Relaxed structures: Fm-3m Ag(111) on R-3m RbSmSe2(10-14)

16 cells of Ag(111) on 3 of RbSmSe2(10-14), with [2-1-1] along [3-2-1-1]; the film is strained by +3.2% and +0.7% in the plane and −1.4% along its normal. The learned potential PET-MAD placed the film on the substrate, for up to three pairs of terminations. DFT then relaxed up to 6 Å on each side of the interface, with the rest of the substrate held and the rest of the film rigid, and the same atoms of each slab alone.

The interface (Ag80Rb18Se36Sm18), relaxed in r2SCAN+rVV10:
152
Lattice="4.289 9.3315 0 -8.578 9.3315 0 0 0 40.96" pbc="T T F"
Se 0.001 2.338 6.547
Se -4.288 11.67 6.547
Se 0.001 11.67 6.547
Rb -6.429 8.867 6.572
Rb -2.14 8.867 6.572
Rb 2.149 8.867 6.572
Sm -2.146 4.131 7.015
Se -4.29 6.13 6.99
Se -0.001 6.13 6.99
Sm -6.435 13.463 7.015
Sm -2.146 13.463 7.015
Se -4.29 15.461 6.99
Rb -0.001 1.467 9.834
Se -2.145 4.208 9.76
Rb -4.29 10.798 9.834
Rb -0.001 10.798 9.834
Se -6.434 13.539 9.76
Se -2.145 13.539 9.76
Sm -4.291 6.205 9.859
Sm -0.002 6.205 9.859
Sm -4.291 15.536 9.859
Se -6.436 8.131 10.072
Se -2.147 8.131 10.072
Se 2.142 8.131 10.072
Se -4.289 6.077 12.754
Se 0 6.077 12.754
Se -4.289 15.408 12.754
Rb -2.144 3.417 12.959
Sm -6.433 8.083 12.959
Sm -2.144 8.083 12.959
Sm 2.144 8.083 12.959
Rb -6.433 12.749 12.959
Rb -2.145 12.749 12.959
Se 0 0.758 13.163
Se -4.289 10.089 13.163
Se 0 10.089 13.163
Se -6.433 8.048 15.902
Se -2.144 8.048 15.902
Se 2.144 8.048 15.902
Sm 0 0.723 16.107
Rb -4.289 5.389 16.107
Rb 0 5.389 16.107
Sm -4.289 10.055 16.107
Sm 0 10.055 16.107
Rb -4.289 14.72 16.107
Se -2.144 2.729 16.311
Se -6.433 12.061 16.311
Se -2.144 12.061 16.311
Se 0 0.649 19.017
Se -4.283 9.984 19.015
Se 0.002 9.981 19.017
Sm -2.144 2.645 19.239
Rb -6.433 7.316 19.245
Sm -6.428 11.978 19.238
Sm -2.14 11.984 19.239
Rb -2.141 7.318 19.255
Rb 2.148 7.313 19.268
Se 0.002 4.654 19.437
Se 0.003 13.99 19.431
Se -4.287 13.984 19.457
Se -6.429 11.885 22.146
Se -2.149 2.567 22.164
Se -2.119 11.9 22.16
Sm -0.007 4.545 22.324
Rb -0.001 9.241 22.268
Rb -4.277 9.254 22.267
Sm -0.001 13.907 22.324
Rb -4.3 18.581 22.278
Sm -4.276 13.886 22.363
Se -2.13 6.542 22.645
Se -2.144 15.888 22.608
Se 2.147 6.513 22.694
Ag 1.82 4.934 25.149
Ag -6.483 11.359 25.076
Ag -1.401 11.93 25.075
Ag -1.669 14.834 25.14
Ag -0.576 3.182 25.227
Ag -0.876 6.082 25.177
Ag -3.517 7.261 25.198
Ag 1.575 7.885 25.194
Ag -6.23 8.449 25.227
Ag 1.304 10.781 25.203
Ag -4.334 15.998 25.223
Ag -3.298 4.308 25.29
Ag -1.144 9.04 25.34
Ag -3.806 10.188 25.339
Ag -4.086 13.066 25.322
Ag 3.971 9.618 25.388
Ag 0.446 1.828 27.54
Ag -2.239 2.952 27.548
Ag 0.159 4.734 27.481
Ag -2.522 5.868 27.537
Ag 2.568 6.446 27.518
Ag -5.193 7.026 27.494
Ag -0.1 7.598 27.508
Ag 2.256 9.36 27.539
Ag -5.513 9.974 27.515
Ag -0.38 10.587 27.515
Ag -5.772 12.872 27.516
Ag -0.689 13.461 27.488
Ag -3.319 14.635 27.524
Ag -3.593 17.504 27.542
Ag -2.818 8.754 27.556
Ag -3.034 11.709 27.552
Ag -1.247 1.557 29.829
Ag 1.165 3.306 29.829
Ag -1.515 4.473 29.829
Ag -4.196 5.639 29.829
Ag 0.897 6.222 29.829
Ag -1.783 7.389 29.829
Ag 3.31 7.972 29.829
Ag -4.464 8.555 29.829
Ag 0.629 9.139 29.829
Ag -7.145 9.722 29.829
Ag -2.052 10.305 29.829
Ag -4.732 11.471 29.829
Ag 0.361 12.055 29.829
Ag -2.32 13.221 29.829
Ag -5 14.387 29.829
Ag -2.588 16.137 29.829
Ag -0.534 3.117 32.151
Ag -3.214 4.284 32.151
Ag 1.879 4.867 32.151
Ag -0.802 6.033 32.151
Ag -3.482 7.2 32.151
Ag 1.611 7.783 32.151
Ag -6.163 8.366 32.151
Ag -1.07 8.95 32.151
Ag 4.024 9.533 32.151
Ag -3.75 10.116 32.151
Ag 1.343 10.699 32.151
Ag -6.431 11.282 32.151
Ag -1.338 11.866 32.151
Ag -4.018 13.032 32.151
Ag -1.606 14.782 32.151
Ag -4.286 15.948 32.151
Ag 0.449 1.752 34.473
Ag -2.232 2.919 34.473
Ag 0.181 4.668 34.473
Ag -2.5 5.835 34.473
Ag 2.594 6.418 34.473
Ag -5.18 7.001 34.473
Ag -0.087 7.585 34.473
Ag -2.768 8.751 34.473
Ag 2.325 9.334 34.473
Ag -5.448 9.918 34.473
Ag -0.355 10.501 34.473
Ag -3.036 11.667 34.473
Ag -5.716 12.834 34.473
Ag -0.623 13.417 34.473
Ag -3.304 14.583 34.473
Ag -3.572 17.499 34.473

The strained slab of Fm-3m Ag(111) alone (Ag80), relaxed in r2SCAN+rVV10:
80
Lattice="4.289 9.3315 0 -8.578 9.3315 0 0 0 22.4" pbc="T T F"
Ag -0.578 3.166 6.567
Ag -3.259 4.33 6.566
Ag 1.834 4.915 6.567
Ag -0.847 6.081 6.567
Ag -3.527 7.247 6.567
Ag 1.567 7.83 6.567
Ag -6.207 8.414 6.567
Ag -1.115 8.997 6.567
Ag 3.978 9.581 6.566
Ag -3.795 10.163 6.566
Ag 1.298 10.746 6.567
Ag -6.475 11.33 6.566
Ag -1.382 11.914 6.567
Ag -4.064 13.079 6.566
Ag -1.651 14.83 6.567
Ag -4.331 15.996 6.567
Ag 0.421 1.779 8.884
Ag -2.259 2.945 8.883
Ag 0.153 4.696 8.884
Ag -2.528 5.861 8.883
Ag 2.566 6.444 8.884
Ag -5.208 7.029 8.884
Ag -0.115 7.612 8.884
Ag -2.797 8.777 8.883
Ag 2.296 9.36 8.884
Ag -5.477 9.944 8.884
Ag -0.383 10.528 8.884
Ag -3.064 11.694 8.883
Ag -5.744 12.86 8.884
Ag -0.651 13.444 8.885
Ag -3.332 14.61 8.883
Ag -3.601 17.526 8.883
Ag -1.26 1.556 11.19
Ag 1.152 3.305 11.19
Ag -1.528 4.472 11.19
Ag -4.209 5.638 11.19
Ag 0.884 6.221 11.19
Ag -1.796 7.388 11.19
Ag 3.297 7.971 11.19
Ag -4.477 8.554 11.19
Ag 0.616 9.137 11.19
Ag -7.158 9.72 11.19
Ag -2.065 10.304 11.19
Ag -4.745 11.47 11.19
Ag 0.348 12.053 11.19
Ag -2.333 13.22 11.19
Ag -5.013 14.386 11.19
Ag -2.601 16.136 11.19
Ag -0.547 3.116 13.512
Ag -3.227 4.282 13.512
Ag 1.866 4.866 13.512
Ag -0.815 6.032 13.512
Ag -3.495 7.199 13.512
Ag 1.598 7.782 13.512
Ag -6.176 8.365 13.512
Ag -1.083 8.948 13.512
Ag 4.01 9.531 13.512
Ag -3.763 10.115 13.512
Ag 1.33 10.698 13.512
Ag -6.444 11.281 13.512
Ag -1.351 11.864 13.512
Ag -4.031 13.031 13.512
Ag -1.619 14.78 13.512
Ag -4.299 15.947 13.512
Ag 0.436 1.751 15.834
Ag -2.244 2.918 15.834
Ag 0.168 4.667 15.834
Ag -2.513 5.834 15.834
Ag 2.581 6.417 15.834
Ag -5.193 7 15.834
Ag -0.1 7.583 15.834
Ag -2.781 8.75 15.834
Ag 2.312 9.333 15.834
Ag -5.461 9.916 15.834
Ag -0.368 10.499 15.834
Ag -3.049 11.666 15.834
Ag -5.729 12.832 15.834
Ag -0.636 13.416 15.834
Ag -3.317 14.582 15.834
Ag -3.585 17.498 15.834
